Relaxed structures: CaMgAsI

Biaxial strain was applied to CaMgAsI in the (001) plane. Positive strain is tensile. Indices refer to the conventional cell of the ordered crystal (Pmm2). The atoms and the rest of the lattice relaxed, so that the only stress is the imposed one.

CaMgAsI (Pmm2), +0.5% biaxial strain in the (001) plane, relaxed in PBEsol (GPAW):
{"group": "Pmm2", "cell": {"a": 4.521, "b": 4.737, "c": 6.701}, "sites": [["As", "1b", 0, 0.5, 0.292], ["Ca", "1a", 0, 0, 0.5114], ["I", "1c", 0.5, 0, 0.8355], ["Mg", "1d", 0.5, 0.5, 0.1249]]}

CaMgAsI (Pmm2), +1% biaxial strain in the (001) plane, relaxed in PBEsol (GPAW):
{"group": "Pmm2", "cell": {"a": 4.544, "b": 4.761, "c": 6.652}, "sites": [["As", "1b", 0, 0.5, 0.2918], ["Ca", "1a", 0, 0, 0.5111], ["I", "1c", 0.5, 0, 0.8355], ["Mg", "1d", 0.5, 0.5, 0.1254]]}

CaMgAsI (Pmm2), +1.5% biaxial strain in the (001) plane, relaxed in PBEsol (GPAW):
{"group": "Pmm2", "cell": {"a": 4.566, "b": 4.784, "c": 6.603}, "sites": [["As", "1b", 0, 0.5, 0.2917], ["Ca", "1a", 0, 0, 0.5107], ["I", "1c", 0.5, 0, 0.8355], ["Mg", "1d", 0.5, 0.5, 0.1259]]}

CaMgAsI (Pmm2), +1.5% biaxial strain in the (001) plane, other dimensions held, relaxed in PBEsol (GPAW):
{"group": "Pmm2", "cell": {"a": 4.566, "b": 4.784, "c": 6.748}, "sites": [["As", "1b", 0, 0.5, 0.2925], ["Ca", "1a", 0, 0, 0.5105], ["I", "1c", 0.5, 0, 0.8337], ["Mg", "1d", 0.5, 0.5, 0.1272]]}
